Relaxed surfaces of TlAsS3 (Immm)

Miller indices refer to the conventional cell with roughly a = 7.8 Å, b = 7.1 Å, c = 9.2 Å. A slab's termination, or an adsorbate's site, needn't be the most stable one. Unless it was free, the lattice is the bulk crystal's, which may come from another functional.

A (110) slab (6 As, 18 S and 6 Tl atoms), relaxed in r2SCAN+rVV10 with the first 14 atoms held:
30
Lattice="7.006 0 0 -0.7809 6.9623 0 0 0 30.0027" pbc="T T F"
S 0.02 2.65 12.418
Tl -0.081 6.336 12.392
S 3.594 6.647 12.418
S 3.606 3.04 12.641
As 1.65 2.692 13.741
As 3.734 5.023 13.741
S 1.777 4.675 14.842
S 1.79 1.067 15.065
Tl 5.464 1.379 15.091
S 5.364 5.065 15.065
Tl 3.392 3.231 17.584
S 0.06 3.543 17.61
S 2.711 6.507 17.61
S -0.708 6.897 17.833
S 3.568 5.557 7.329
S 0.163 6.231 7.332
Tl 4.438 2.234 7.572
As 0.889 1.423 8.321
As 5.329 5.732 8.47
S 6.128 0.687 9.662
S 2.535 1.463 9.7
S 5.668 4.082 9.767
Tl 2.088 4.684 10.014
As 0.097 1.902 18.923
As 4.303 6.512 18.995
S 5.223 1.508 20.158
S 1.924 2.386 20.204
Tl 0.818 5.347 20.16
S 4.454 4.848 20.253
S 2.717 0.947 21.329

A (110) slab (6 As, 18 S and 6 Tl atoms), relaxed in r2SCAN+rVV10:
30
Lattice="7.006 0 0 -0.7809 6.9623 0 0 0 27.483" pbc="T T F"
S 0.932 2.823 7.228
S 3.523 5.721 7.228
S 0.104 6.171 7.394
Tl 4.366 2.361 7.456
As 1.039 1.175 8.513
As 5.173 5.799 8.513
S 6.118 0.794 9.668
Tl 1.932 4.536 9.826
S 2.664 1.178 9.854
S 5.351 4.184 9.854
S 0.014 2.653 12.426
S 3.59 6.653 12.426
Tl -0.041 6.301 12.45
S 3.592 3.053 12.621
As 1.65 2.692 13.741
As 3.734 5.023 13.741
S 1.792 4.662 14.862
Tl 5.425 1.414 15.033
S 1.794 1.062 15.057
S 5.37 5.062 15.057
S 0.032 3.531 17.629
S 2.72 6.537 17.629
Tl 3.451 3.178 17.657
S -0.734 6.921 17.815
As 0.21 1.916 18.97
As 4.345 6.54 18.97
Tl 1.018 5.354 20.027
S 5.28 1.543 20.089
S 1.86 1.994 20.255
S 4.451 4.892 20.255

A (010) slab (8 As, 24 S and 8 Tl atoms), relaxed in r2SCAN+rVV10:
40
Lattice="7.7751 0 0 0 9.3395 0 0 0 28.4189" pbc="T T F"
S 0 2.84 7.303
S 0 6.5 7.303
S 1.644 0 8.912
S 6.131 0 8.912
As 0 1.563 8.946
As 0 7.776 8.946
Tl 1.904 4.67 9.246
Tl 5.871 4.67 9.246
S 3.888 2.025 10.636
S 3.888 7.314 10.636
S 0 2.575 10.817
S 0 6.764 10.817
Tl 1.849 0 12.376
Tl 5.926 0 12.376
As 3.888 3.101 12.446
As 3.888 6.238 12.446
S 2.239 4.67 12.521
S 5.536 4.67 12.521
S 3.888 1.937 14.187
S 0 2.732 14.232
S 0 6.607 14.232
S 3.888 7.402 14.187
S 1.648 0 15.898
S 6.127 0 15.898
As 0 1.568 15.972
Tl 2.038 4.67 16.043
Tl 5.737 4.67 16.043
As 0 7.771 15.972
S 3.888 2.095 17.602
S 3.888 7.245 17.602
S 0 2.644 17.783
S 0 6.695 17.783
Tl 1.984 0 19.172
Tl 5.792 0 19.172
As 3.888 3.106 19.473
S 2.243 4.67 19.507
S 5.532 4.67 19.507
As 3.888 6.233 19.473
S 3.888 1.83 21.115
S 3.888 7.509 21.115

A (211) slab (8 As, 24 S and 8 Tl atoms), relaxed in r2SCAN+rVV10:
40
Lattice="7.006 0 0 -2.7524 11.3274 0 0 0 27.4332" pbc="T T F"
S -0.043 10.864 7.282
S 3.357 11.166 7.521
As -1.73 10.294 8.374
S -1.971 8.288 8.902
Tl 2.597 2.581 9.001
S 6.034 3.127 9.031
Tl 1.343 8.823 9.196
As 5.951 1.072 9.413
S 0.853 0.244 10.291
S 3.43 5.655 10.358
S 4.328 0.464 10.627
S -0.127 5.961 10.75
As 1.816 5.13 11.581
S 1.63 3.087 12.048
Tl 3.635 8.997 12.003
Tl 5.05 3.416 12.139
S -0.068 9.299 12.161
As -0.228 7.25 12.619
S 1.702 6.417 13.455
S -0.035 0.518 13.627
S 5.13 6.718 13.807
S 3.394 0.819 13.978
As 2.571 11.314 14.815
Tl 0.045 3.82 15.294
S 2.411 9.264 15.272
S 3.465 4.149 15.385
Tl -1.292 9.567 15.43
As 3.279 2.106 15.852
S 5.222 1.275 16.683
S 0.767 6.773 16.806
S 1.665 1.581 17.076
S 4.242 6.993 17.142
As -0.856 6.164 18.02
Tl 1 9.741 18.237
S -0.939 4.109 18.402
Tl 2.498 4.655 18.432
S 4.313 10.276 18.531
As 4.073 8.269 19.059
S -1.014 7.397 19.912
S 2.386 7.7 20.151

A (110) slab (8 As, 24 S and 8 Tl atoms), relaxed in r2SCAN+rVV10 with the first 12 atoms held:
40
Lattice="7.006 0 0 -0.7809 6.9623 0 0 0 32.6752" pbc="T T F"
As 1.65 2.692 13.741
As 3.734 5.023 13.741
S 1.777 4.675 14.842
S 1.79 1.067 15.065
Tl 5.464 1.379 15.091
S 5.364 5.065 15.065
Tl 3.392 3.231 17.584
S 0.06 3.543 17.61
S 2.711 6.507 17.61
S -0.708 6.897 17.833
As 0.201 1.918 18.934
As 4.341 6.549 18.934
S 0.933 2.822 7.233
S 3.525 5.72 7.233
S 0.108 6.168 7.4
Tl 4.368 2.359 7.458
As 1.04 1.174 8.517
As 5.175 5.798 8.517
S 6.119 0.793 9.672
Tl 1.935 4.534 9.831
S 2.665 1.177 9.859
S 5.353 4.183 9.859
S 0.011 2.648 12.43
Tl -0.042 6.302 12.444
S 3.595 6.656 12.43
S 3.597 3.048 12.632
S 5.259 1.562 20.043
S 1.839 1.962 20.245
S 4.48 4.916 20.245
Tl 1.111 5.27 20.231
Tl 6.921 0.076 22.844
S 3.503 0.427 22.816
S 6.192 3.433 22.816
S 2.737 3.817 23.004
As 0.81 3.436 24.158
As 2.9 5.775 24.158
Tl 4.488 2.251 25.217
S 0.962 5.404 25.275
S 0.917 1.788 25.443
S 4.55 5.852 25.443
